Relaxed structures from a DFT study of AlH3(N(CH3)3) adsorbed on Al-terminated θ-CuAl2(001) precovered with 21.9 Cu per nm²

They can include metastable forms and reference structures, such as a clean host or a free molecule. Learned potentials proposed many of the starting structures, and made any amorphous part.

A slab (Al65C3Cu56H12N), relaxed in rev-vdW-DF2 with the first 48 atoms held:
137
Lattice="12.0884 0 0 0 12.0884 0 0 0 30" pbc="T T F"
Al 3.979 0.957 6
Al 10.023 0.957 6
Al 0.957 2.065 6
Al 7.001 2.065 6
Al 5.088 3.979 6
Al 11.132 3.979 6
Al 2.065 5.088 6
Al 8.11 5.088 6
Al 3.979 7.001 6
Al 10.023 7.001 6
Al 0.957 8.11 6
Al 7.001 8.11 6
Al 5.088 10.023 6
Al 11.132 10.023 6
Al 2.065 11.132 6
Al 8.11 11.132 6
Cu 0 0 7.218
Cu 6.044 0 7.218
Cu 3.022 3.022 7.218
Cu 9.066 3.022 7.218
Cu 0 6.044 7.218
Cu 6.044 6.044 7.218
Cu 3.022 9.066 7.218
Cu 9.066 9.066 7.218
Al 2.065 0.957 8.435
Al 8.11 0.957 8.435
Al 5.088 2.065 8.435
Al 11.132 2.065 8.435
Al 0.957 3.979 8.435
Al 7.001 3.979 8.435
Al 3.979 5.088 8.435
Al 10.023 5.088 8.435
Al 2.065 7.001 8.435
Al 8.11 7.001 8.435
Al 5.088 8.11 8.435
Al 11.132 8.11 8.435
Al 0.957 10.023 8.435
Al 7.001 10.023 8.435
Al 3.979 11.132 8.435
Al 10.023 11.132 8.435
Cu 0 0 9.653
Cu 6.044 0 9.653
Cu 3.022 3.022 9.653
Cu 9.066 3.022 9.653
Cu 0 6.044 9.653
Cu 6.044 6.044 9.653
Cu 3.022 9.066 9.653
Cu 9.066 9.066 9.653
Al 11.165 3.937 10.719
Al 7.002 8.127 10.741
Al 11.098 10.098 10.723
Al 10.036 0.931 10.839
Al 3.957 0.958 10.847
Al 7.009 2.031 10.799
Al 5.106 3.954 10.801
Al 2.078 5.105 10.808
Al 0.954 8.131 10.78
Al 5.041 10.086 10.751
Al 2.109 11.143 10.836
Al 0.964 2.042 10.86
Al 8.145 5.101 10.861
Al 4.038 7.023 10.851
Al 10.055 7.038 10.869
Al 8.133 11.149 10.855
Cu 9.035 2.931 12.055
Cu 12.065 6.03 12.111
Cu 3.056 9.009 12.139
Cu 9.09 9.095 12.112
Cu 0.025 12.08 12.101
Cu 6.054 12.068 12.103
Cu 2.913 3.018 12.151
Cu 6.088 5.99 12.162
Cu 5.452 8.646 12.682
Cu 11.43 8.734 12.694
Al 4.79 1.717 13.331
Al 6.89 3.358 13.275
Al 10.608 4.378 13.295
Cu 2.239 5.3 13.323
Al 1.233 10.296 13.29
Al 8.161 0.82 13.389
Al 2.094 0.858 13.404
Al 10.909 1.684 13.405
Al 4.558 4.506 13.443
Al 7.556 7.572 13.408
Al 7.244 10.263 13.388
Cu 8.319 5.267 13.475
Al 4.069 10.957 13.456
Al 10.145 10.98 13.489
Al 1.294 7.58 13.554
Al 0.898 3.357 13.779
Al 3.962 7.053 13.76
Al 10.194 6.961 13.857
Cu 9.02 2.944 14.564
Cu 3.094 3.034 14.747
Cu 0.118 5.686 14.671
Cu 9.163 8.998 14.737
Cu 6.031 12.053 14.667
Cu 6.061 6.155 14.821
Cu 2.876 9.035 14.81
Cu 12.074 11.956 14.763
Cu 6.606 8.852 15.34
Cu 0.362 9.193 15.279
Cu 5.457 2.991 15.371
Cu 2.2 11.266 15.448
Cu 3.921 0.839 15.52
Cu 9.855 0.756 15.466
Cu 11.332 3 15.595
Cu 8.102 11.13 15.574
Cu 1.378 1.648 15.743
Cu 9.885 5.083 15.654
Cu 2.149 6.779 15.695
Cu 8.257 6.876 15.71
Cu 7.446 1.601 15.782
Cu 7.441 4.362 15.765
Cu 3.995 5.148 15.777
Cu 4.663 10.357 15.823
Cu 10.52 10.475 16.022
Cu 4.533 7.712 16.059
Cu 1.555 4.275 16.169
Cu 10.765 7.548 16.18
H 10.538 4.021 16.782
Al 11.722 5.506 17.229
H 11.623 7.256 17.562
H 1.168 4.808 17.674
H 9.027 5.088 18.688
H 10.448 3.143 18.834
H 9.657 6.698 19.127
N 11.087 5.135 19.183
H 0.073 3.312 19.308
C 9.699 5.628 19.369
C 11.144 3.683 19.489
H 11.959 6.937 19.878
H 0.934 5.501 19.963
C 11.996 5.864 20.104
H 9.382 5.468 20.413
H 10.868 3.513 20.543
H 11.686 5.695 21.149

A slab (Al65C3Cu56H12N), relaxed in rev-vdW-DF2 with the first 48 atoms held:
137
Lattice="12.0884 0 0 0 12.0884 0 0 0 30" pbc="T T F"
Al 3.979 0.957 6
Al 10.023 0.957 6
Al 0.957 2.065 6
Al 7.001 2.065 6
Al 5.088 3.979 6
Al 11.132 3.979 6
Al 2.065 5.088 6
Al 8.11 5.088 6
Al 3.979 7.001 6
Al 10.023 7.001 6
Al 0.957 8.11 6
Al 7.001 8.11 6
Al 5.088 10.023 6
Al 11.132 10.023 6
Al 2.065 11.132 6
Al 8.11 11.132 6
Cu 0 0 7.218
Cu 6.044 0 7.218
Cu 3.022 3.022 7.218
Cu 9.066 3.022 7.218
Cu 0 6.044 7.218
Cu 6.044 6.044 7.218
Cu 3.022 9.066 7.218
Cu 9.066 9.066 7.218
Al 2.065 0.957 8.435
Al 8.11 0.957 8.435
Al 5.088 2.065 8.435
Al 11.132 2.065 8.435
Al 0.957 3.979 8.435
Al 7.001 3.979 8.435
Al 3.979 5.088 8.435
Al 10.023 5.088 8.435
Al 2.065 7.001 8.435
Al 8.11 7.001 8.435
Al 5.088 8.11 8.435
Al 11.132 8.11 8.435
Al 0.957 10.023 8.435
Al 7.001 10.023 8.435
Al 3.979 11.132 8.435
Al 10.023 11.132 8.435
Cu 0 0 9.653
Cu 6.044 0 9.653
Cu 3.022 3.022 9.653
Cu 9.066 3.022 9.653
Cu 0 6.044 9.653
Cu 6.044 6.044 9.653
Cu 3.022 9.066 9.653
Cu 9.066 9.066 9.653
Al 8.103 5.073 10.636
Al 5.126 9.986 10.589
Al 4.03 1.029 10.739
Al 9.997 0.949 10.786
Al 0.968 2.069 10.838
Al 6.989 2.083 10.821
Al 5.116 3.968 10.83
Al 11.156 3.96 10.796
Al 2.074 5.045 10.762
Al 4.038 7.01 10.842
Al 10.098 7.035 10.842
Al 1.05 8.043 10.833
Al 2.042 11.147 10.754
Al 7.058 8.088 10.937
Al 11.141 9.998 10.88
Al 8.147 11.086 10.857
Cu 12.029 0.04 12.104
Cu 3.05 2.957 12.147
Cu 9.035 3.135 12.098
Cu 0.013 5.99 12.108
Cu 6.141 12.069 12.136
Cu 6.145 6.017 12.174
Cu 3.071 9.053 12.155
Cu 9.172 8.971 12.266
Cu 8.661 6.09 12.711
Cu 2.391 6.548 12.745
Al 3.777 11.51 12.752
Cu 11.87 8.484 12.937
Cu 5.649 9.576 12.867
Al 7.879 1.282 13.316
Al 10.66 1.621 13.357
Al 4.365 4.757 13.352
Al 1.337 4.335 13.501
Al 10.563 4.561 13.499
Al 1.317 10.602 13.487
Al 1.479 1.552 13.565
Al 7.148 4.098 13.602
Al 5.014 1.909 13.653
Al 4.511 7.529 13.739
Al 7.731 10.634 13.712
Al 7.279 7.796 13.808
Al 10.536 10.51 13.751
Al 10.001 7.337 14.371
Cu 3.62 9.812 14.504
Al 1.839 8.136 14.598
Cu 5.453 11.676 14.592
Cu 0.139 6.212 14.655
Cu 3.076 3.078 14.811
Cu 12.004 0.21 14.914
Cu 9.191 2.884 14.908
Cu 2.866 0.072 14.991
Cu 9.292 0.222 15.055
Cu 11.757 2.974 15.062
Cu 3.219 5.784 15.223
Cu 5.37 3.789 15.438
Cu 5.794 6.254 15.446
Cu 6.037 9.183 15.416
Cu 7.019 1.838 15.548
Cu 8.812 9.312 15.542
Cu 11.713 8.503 15.627
Cu 10.069 5.174 15.783
Cu 8.143 6.908 15.946
Cu 1.333 10.297 15.932
Cu 7.659 4.515 15.969
Cu 4.646 1.448 16.107
Cu 1.335 4.435 16.061
Cu 7.264 11.323 16.12
Cu 1.518 1.736 16.207
Cu 3.891 8.012 16.182
Cu 10.826 10.641 16.225
Cu 1.513 6.923 16.618
Cu 4.306 10.666 16.638
Al 3.116 0.517 17.722
H 4.497 1.6 17.713
H 1.53 1.254 17.774
H 3.535 10.927 18.056
H 3.708 2.811 19.638
H 1.943 2.541 19.671
N 3.118 0.783 19.794
H 5.225 0.942 19.897
H 1.065 0.298 19.957
C 2.903 2.221 20.095
H 4.583 11.378 20.118
H 2.186 11.005 20.151
C 4.421 0.35 20.354
C 2.024 12.066 20.387
H 2.899 2.381 21.186
H 4.429 0.493 21.447
H 2 0.112 21.481

A slab (Al65C3Cu56H12N), relaxed in rev-vdW-DF2 with the first 48 atoms held:
137
Lattice="12.0884 0 0 0 12.0884 0 0 0 30" pbc="T T F"
Al 3.979 0.957 6
Al 10.023 0.957 6
Al 0.957 2.065 6
Al 7.001 2.065 6
Al 5.088 3.979 6
Al 11.132 3.979 6
Al 2.065 5.088 6
Al 8.11 5.088 6
Al 3.979 7.001 6
Al 10.023 7.001 6
Al 0.957 8.11 6
Al 7.001 8.11 6
Al 5.088 10.023 6
Al 11.132 10.023 6
Al 2.065 11.132 6
Al 8.11 11.132 6
Cu 0 0 7.218
Cu 6.044 0 7.218
Cu 3.022 3.022 7.218
Cu 9.066 3.022 7.218
Cu 0 6.044 7.218
Cu 6.044 6.044 7.218
Cu 3.022 9.066 7.218
Cu 9.066 9.066 7.218
Al 2.065 0.957 8.435
Al 8.11 0.957 8.435
Al 5.088 2.065 8.435
Al 11.132 2.065 8.435
Al 0.957 3.979 8.435
Al 7.001 3.979 8.435
Al 3.979 5.088 8.435
Al 10.023 5.088 8.435
Al 2.065 7.001 8.435
Al 8.11 7.001 8.435
Al 5.088 8.11 8.435
Al 11.132 8.11 8.435
Al 0.957 10.023 8.435
Al 7.001 10.023 8.435
Al 3.979 11.132 8.435
Al 10.023 11.132 8.435
Cu 0 0 9.653
Cu 6.044 0 9.653
Cu 3.022 3.022 9.653
Cu 9.066 3.022 9.653
Cu 0 6.044 9.653
Cu 6.044 6.044 9.653
Cu 3.022 9.066 9.653
Cu 9.066 9.066 9.653
Al 8.126 5.083 10.638
Al 11.172 10.002 10.715
Al 5.062 10.052 10.709
Al 0.969 2.09 10.841
Al 7.019 2.089 10.845
Al 11.156 4.002 10.816
Al 2.055 5.055 10.776
Al 4.046 6.989 10.755
Al 6.985 8.124 10.757
Al 8.132 11.149 10.847
Al 4.002 0.965 10.88
Al 10.057 0.992 10.874
Al 5.097 3.954 10.851
Al 10.066 7.048 10.947
Al 1.044 8.05 10.907
Al 2.125 11.124 10.867
Cu 0.102 0.053 12.059
Cu 3.011 3.026 12.092
Cu 6.142 5.921 12.107
Cu 3.167 9.048 12.147
Cu 8.971 9.124 12.14
Cu 6.077 12.082 12.051
Cu 9.123 3.113 12.17
Cu 0.073 6.032 12.207
Cu 2.543 6.634 12.635
Cu 11.359 8.537 12.7
Cu 8.817 5.628 12.843
Cu 6.296 9.615 12.792
Al 8.143 0.987 13.142
Al 10.365 10.978 13.204
Al 2.041 0.949 13.313
Al 5.26 1.978 13.279
Al 1.115 10.184 13.321
Al 4.131 11.036 13.375
Al 10.993 1.681 13.481
Al 4.385 4.809 13.511
Al 7.444 7.521 13.455
Al 10.819 4.44 13.616
Al 7.128 4.051 13.74
Al 1.472 4.426 13.692
Al 4.733 7.578 13.722
Al 0.811 7.55 14.314
Al 10.1 7.125 14.37
Al 8.218 10.037 14.379
Cu 6.35 11.689 14.436
Cu 3.188 2.813 14.488
Cu 2.873 8.935 14.686
Cu 9.263 2.765 14.848
Cu 12.086 11.982 14.837
Cu 2.884 6.135 15.003
Cu 9.315 0.193 15.1
Cu 2.485 11.383 15.194
Cu 11.911 3.097 15.335
Cu 4.425 0.842 15.395
Cu 7.124 1.639 15.435
Cu 5.339 3.319 15.416
Cu 7.931 6.296 15.493
Cu 6.438 8.417 15.488
Cu 10.472 10.129 15.603
Cu 0.191 5.581 15.669
Cu 5.505 5.769 15.725
Cu 4.746 10.263 15.729
Cu 1.652 1.534 15.779
Cu 0.759 9.727 15.803
Cu 9.924 4.958 15.884
Cu 7.569 4.028 16.156
Cu 8.823 8.444 16.183
Cu 2.07 4.037 16.252
Cu 4.251 7.826 16.338
Cu 11.275 7.86 16.331
Cu 7.167 10.576 16.442
Cu 1.643 7.57 16.653
H 4.875 6.539 17.255
Al 3.152 5.898 17.582
H 2.586 4.268 17.781
H 1.903 7.029 18.166
H 5.777 5.073 18.922
H 4.58 3.776 19.201
H 5.199 7.377 19.362
N 3.86 5.743 19.534
C 4.955 4.74 19.571
H 3.564 7.798 19.95
C 4.37 7.055 20.006
H 2.37 4.334 20.065
C 2.752 5.3 20.418
H 1.943 6.04 20.382
H 5.323 4.622 20.604
H 4.722 6.967 21.047
H 3.116 5.198 21.454

A slab (Al65C3Cu56H12N), relaxed in rev-vdW-DF2 with the first 48 atoms held:
137
Lattice="12.0884 0 0 0 12.0884 0 0 0 30" pbc="T T F"
Al 3.979 0.957 6
Al 10.023 0.957 6
Al 0.957 2.065 6
Al 7.001 2.065 6
Al 5.088 3.979 6
Al 11.132 3.979 6
Al 2.065 5.088 6
Al 8.11 5.088 6
Al 3.979 7.001 6
Al 10.023 7.001 6
Al 0.957 8.11 6
Al 7.001 8.11 6
Al 5.088 10.023 6
Al 11.132 10.023 6
Al 2.065 11.132 6
Al 8.11 11.132 6
Cu 0 0 7.218
Cu 6.044 0 7.218
Cu 3.022 3.022 7.218
Cu 9.066 3.022 7.218
Cu 0 6.044 7.218
Cu 6.044 6.044 7.218
Cu 3.022 9.066 7.218
Cu 9.066 9.066 7.218
Al 2.065 0.957 8.435
Al 8.11 0.957 8.435
Al 5.088 2.065 8.435
Al 11.132 2.065 8.435
Al 0.957 3.979 8.435
Al 7.001 3.979 8.435
Al 3.979 5.088 8.435
Al 10.023 5.088 8.435
Al 2.065 7.001 8.435
Al 8.11 7.001 8.435
Al 5.088 8.11 8.435
Al 11.132 8.11 8.435
Al 0.957 10.023 8.435
Al 7.001 10.023 8.435
Al 3.979 11.132 8.435
Al 10.023 11.132 8.435
Cu 0 0 9.653
Cu 6.044 0 9.653
Cu 3.022 3.022 9.653
Cu 9.066 3.022 9.653
Cu 0 6.044 9.653
Cu 6.044 6.044 9.653
Cu 3.022 9.066 9.653
Cu 9.066 9.066 9.653
Al 2.077 5.091 10.609
Al 11.152 9.999 10.601
Al 3.982 0.979 10.812
Al 10.07 1.034 10.769
Al 0.961 2.076 10.834
Al 7.015 2.073 10.83
Al 5.104 3.966 10.81
Al 11.174 3.969 10.824
Al 8.128 5.075 10.759
Al 7.104 8.037 10.802
Al 5.127 9.992 10.843
Al 2.129 11.12 10.829
Al 8.09 11.142 10.776
Al 10.091 7.032 10.861
Al 4.052 7.054 10.863
Al 1.001 8.117 10.893
Cu 6.017 0.032 12.126
Cu 9.096 3.026 12.106
Cu 2.99 3.157 12.131
Cu 6.019 5.992 12.113
Cu 0.117 12.068 12.125
Cu 0.154 6.026 12.16
Cu 3.148 9.039 12.22
Cu 9.086 9.08 12.21
Cu 2.681 5.922 12.746
Cu 8.4 6.614 12.751
Al 9.846 11.468 12.776
Cu 5.844 8.482 12.859
Cu 11.717 9.599 12.875
Al 10.431 4.829 13.314
Al 1.807 1.311 13.366
Al 4.62 1.586 13.398
Al 7.601 1.552 13.507
Al 7.365 4.356 13.463
Al 11.007 1.953 13.578
Al 1.095 4.08 13.639
Al 4.592 4.476 13.578
Al 7.342 10.552 13.57
Al 10.59 7.565 13.716
Al 1.319 7.779 13.693
Al 1.733 10.643 13.674
Al 4.529 10.554 13.724
Al 4.011 7.278 14.32
Cu 6.253 6.266 14.646
Cu 11.589 11.809 14.557
Cu 9.139 3.229 14.714
Al 7.977 8.177 14.674
Cu 9.805 9.836 14.655
Cu 8.849 12.066 14.935
Cu 6.088 0.275 15.009
Cu 3.157 2.834 15.003
Cu 3.243 0.23 15.059
Cu 5.803 2.876 15.096
Cu 9.241 5.817 15.179
Cu 11.875 6.18 15.314
Cu 11.418 3.74 15.433
Cu 5.679 8.643 15.407
Cu 0.13 9.083 15.38
Cu 2.849 9.261 15.45
Cu 0.878 1.767 15.601
Cu 4.037 5.162 15.813
Cu 2.107 6.881 15.862
Cu 1.618 4.482 15.999
Cu 10.458 1.475 16.088
Cu 7.368 4.456 16.055
Cu 7.411 10.312 16.086
Cu 1.287 11.219 16.108
Cu 7.798 1.837 16.191
Cu 10.072 7.936 16.185
Cu 4.751 10.703 16.201
Cu 7.582 6.913 16.641
Cu 10.88 10.84 16.661
H 9.105 1.635 17.256
Al 8.796 11.832 17.51
H 7.658 10.493 17.677
H 10.262 11.127 18.144
H 6.821 1.752 18.75
H 6.158 0.107 18.965
N 8.218 0.303 19.43
C 6.839 0.857 19.39
H 9.114 2.226 19.378
H 7.547 10.437 19.898
H 10.171 0.916 19.977
C 9.149 1.317 19.991
H 9.252 10.768 20.317
C 8.237 11.188 20.301
H 6.511 1.123 20.41
H 8.859 1.557 21.027
H 7.931 11.463 21.324

A slab (Al65C3Cu56H12N), relaxed in rev-vdW-DF2 with the first 48 atoms held:
137
Lattice="12.0884 0 0 0 12.0884 0 0 0 30" pbc="T T F"
Al 3.979 0.957 6
Al 10.023 0.957 6
Al 0.957 2.065 6
Al 7.001 2.065 6
Al 5.088 3.979 6
Al 11.132 3.979 6
Al 2.065 5.088 6
Al 8.11 5.088 6
Al 3.979 7.001 6
Al 10.023 7.001 6
Al 0.957 8.11 6
Al 7.001 8.11 6
Al 5.088 10.023 6
Al 11.132 10.023 6
Al 2.065 11.132 6
Al 8.11 11.132 6
Cu 0 0 7.218
Cu 6.044 0 7.218
Cu 3.022 3.022 7.218
Cu 9.066 3.022 7.218
Cu 0 6.044 7.218
Cu 6.044 6.044 7.218
Cu 3.022 9.066 7.218
Cu 9.066 9.066 7.218
Al 2.065 0.957 8.435
Al 8.11 0.957 8.435
Al 5.088 2.065 8.435
Al 11.132 2.065 8.435
Al 0.957 3.979 8.435
Al 7.001 3.979 8.435
Al 3.979 5.088 8.435
Al 10.023 5.088 8.435
Al 2.065 7.001 8.435
Al 8.11 7.001 8.435
Al 5.088 8.11 8.435
Al 11.132 8.11 8.435
Al 0.957 10.023 8.435
Al 7.001 10.023 8.435
Al 3.979 11.132 8.435
Al 10.023 11.132 8.435
Cu 0 0 9.653
Cu 6.044 0 9.653
Cu 3.022 3.022 9.653
Cu 9.066 3.022 9.653
Cu 0 6.044 9.653
Cu 6.044 6.044 9.653
Cu 3.022 9.066 9.653
Cu 9.066 9.066 9.653
Al 2.027 5.017 10.703
Al 8.06 5.007 10.731
Al 10.004 6.968 10.748
Al 5.1 10.006 10.741
Al 4.007 1.007 10.823
Al 10.038 0.98 10.834
Al 0.952 2.097 10.832
Al 11.155 3.957 10.843
Al 3.981 6.996 10.816
Al 1.001 8.084 10.85
Al 2.097 11.177 10.752
Al 8.155 11.155 10.784
Al 6.997 2.073 10.859
Al 5.128 3.969 10.86
Al 7.04 8.089 10.891
Al 11.165 10.008 10.87
Cu 6.039 0.012 12.09
Cu 12.039 0.063 12.093
Cu 9.076 3.008 12.101
Cu 3.054 3.058 12.094
Cu 0.013 6.038 12.107
Cu 6.04 6.07 12.137
Cu 3.01 9.08 12.149
Cu 9.121 9.085 12.142
Cu 2.372 6.309 12.695
Cu 8.426 6.378 12.697
Al 3.874 11.581 13.141
Cu 5.277 9.627 13.186
Al 1.838 1.341 13.311
Al 10.279 4.819 13.346
Al 1.464 10.666 13.349
Al 7.84 1.241 13.405
Al 5.079 2.05 13.412
Al 11.181 2.175 13.398
Al 7.079 4.066 13.377
Al 4.241 4.782 13.382
Al 10.478 7.491 13.442
Al 7.553 10.539 13.367
Al 9.93 11.732 13.414
Al 1.088 4.106 13.488
Cu 11.298 9.785 13.515
Al 1.08 8.109 13.746
Al 4.173 7.447 13.807
Al 6.978 7.989 13.777
Cu 5.934 11.913 14.627
Cu 0.041 0.062 14.669
Cu 9.034 3.092 14.65
Cu 6.035 5.975 14.74
Cu 0.062 6.096 14.73
Cu 3.083 3.05 14.794
Cu 9.033 9.05 14.847
Cu 3.232 9.544 14.756
Cu 2.503 0.002 15.269
Cu 0.815 2.262 15.401
Cu 5.433 3.65 15.361
Cu 9.629 6.143 15.361
Cu 8.329 11.788 15.421
Cu 11.165 3.935 15.513
Cu 10.266 1.271 15.637
Cu 6.772 9.751 15.631
Cu 7.092 1.92 15.659
Cu 3.847 5.556 15.741
Cu 2.206 7.301 15.706
Cu 11.224 8.2 15.66
Cu 0.892 9.907 15.682
Cu 10.528 10.729 15.802
Cu 4.575 1.375 15.877
Cu 1.575 4.675 15.923
Cu 7.703 4.665 15.889
Cu 4.994 8.065 15.962
Cu 7.575 7.338 16.07
Cu 4.686 10.758 16.426
H 3.489 0.263 16.617
H 1.057 9.629 17.324
Al 2.41 10.74 17.309
H 0.438 0.971 17.915
H 3.919 10.259 17.911
H 2.702 1.554 18.461
H 11.818 11.53 18.496
C 0.422 0.256 18.75
N 1.788 11.791 18.955
C 2.725 0.815 19.273
H 3.744 0.419 19.37
H 0.084 0.762 19.67
H 1.076 10.005 19.851
C 1.763 10.829 20.089
H 2.42 1.295 20.217
H 2.771 10.426 20.249
H 1.419 11.339 21.003

A slab (Al64Cu56), relaxed in rev-vdW-DF2 with the first 48 atoms held:
120
Lattice="12.0884 0 0 0 12.0884 0 0 0 30" pbc="T T F"
Al 3.979 0.957 6
Al 10.023 0.957 6
Al 0.957 2.065 6
Al 7.001 2.065 6
Al 5.088 3.979 6
Al 11.132 3.979 6
Al 2.065 5.088 6
Al 8.11 5.088 6
Al 3.979 7.001 6
Al 10.023 7.001 6
Al 0.957 8.11 6
Al 7.001 8.11 6
Al 5.088 10.023 6
Al 11.132 10.023 6
Al 2.065 11.132 6
Al 8.11 11.132 6
Cu 0 0 7.218
Cu 6.044 0 7.218
Cu 3.022 3.022 7.218
Cu 9.066 3.022 7.218
Cu 0 6.044 7.218
Cu 6.044 6.044 7.218
Cu 3.022 9.066 7.218
Cu 9.066 9.066 7.218
Al 2.065 0.957 8.435
Al 8.11 0.957 8.435
Al 5.088 2.065 8.435
Al 11.132 2.065 8.435
Al 0.957 3.979 8.435
Al 7.001 3.979 8.435
Al 3.979 5.088 8.435
Al 10.023 5.088 8.435
Al 2.065 7.001 8.435
Al 8.11 7.001 8.435
Al 5.088 8.11 8.435
Al 11.132 8.11 8.435
Al 0.957 10.023 8.435
Al 7.001 10.023 8.435
Al 3.979 11.132 8.435
Al 10.023 11.132 8.435
Cu 0 0 9.653
Cu 6.044 0 9.653
Cu 3.022 3.022 9.653
Cu 9.066 3.022 9.653
Cu 0 6.044 9.653
Cu 6.044 6.044 9.653
Cu 3.022 9.066 9.653
Cu 9.066 9.066 9.653
Al 2.057 5.065 10.622
Al 11.149 10.004 10.63
Al 3.974 0.962 10.806
Al 10.063 1.019 10.764
Al 0.949 2.08 10.839
Al 7.008 2.071 10.838
Al 5.107 3.964 10.799
Al 11.164 3.969 10.837
Al 8.13 5.075 10.758
Al 4.033 7.023 10.835
Al 7.099 8.048 10.829
Al 2.131 11.102 10.832
Al 8.096 11.144 10.804
Al 10.083 7.035 10.865
Al 1.009 8.113 10.905
Al 5.117 9.995 10.869
Cu 6.002 0.035 12.108
Cu 9.077 2.999 12.123
Cu 2.997 3.107 12.107
Cu 6.024 6.001 12.105
Cu 0.108 12.049 12.079
Cu 0.114 6.054 12.156
Cu 3.161 8.988 12.245
Cu 9.114 9.108 12.187
Cu 2.612 6.015 12.71
Cu 8.393 6.594 12.753
Cu 5.856 8.488 12.944
Cu 11.658 9.649 12.944
Al 9.824 11.577 12.89
Al 1.847 1.247 13.331
Al 10.378 4.872 13.29
Al 4.643 1.593 13.398
Al 11.123 2.08 13.445
Al 7.314 4.308 13.448
Al 7.6 1.495 13.525
Al 4.506 4.531 13.506
Al 7.349 10.582 13.52
Al 1.091 4.094 13.581
Al 10.545 7.582 13.748
Al 1.256 7.797 13.731
Al 1.743 10.599 13.676
Al 4.539 10.529 13.756
Al 3.972 7.3 14.283
Cu 11.74 11.932 14.477
Cu 6.195 6.2 14.644
Al 7.861 8.137 14.637
Cu 9.671 9.825 14.624
Cu 9.142 3.225 14.71
Cu 3.136 2.861 14.93
Cu 6.037 0.259 15.035
Cu 3.264 0.198 15.062
Cu 5.705 2.985 15.083
Cu 8.725 12.023 15.15
Cu 9.255 5.821 15.215
Cu 11.383 3.844 15.403
Cu 11.844 6.29 15.437
Cu 0.06 9.058 15.435
Cu 0.885 1.9 15.505
Cu 2.835 9.266 15.507
Cu 5.582 8.418 15.685
Cu 4.035 5.176 15.784
Cu 10.472 1.467 15.879
Cu 1.605 4.517 15.945
Cu 2.112 6.908 15.884
Cu 7.379 4.476 16.044
Cu 7.288 10.181 15.988
Cu 7.703 1.908 16.085
Cu 1.257 11.194 16.112
Cu 9.943 7.984 16.205
Cu 4.787 10.627 16.226
Cu 10.758 10.97 16.439
Cu 7.529 6.936 16.645
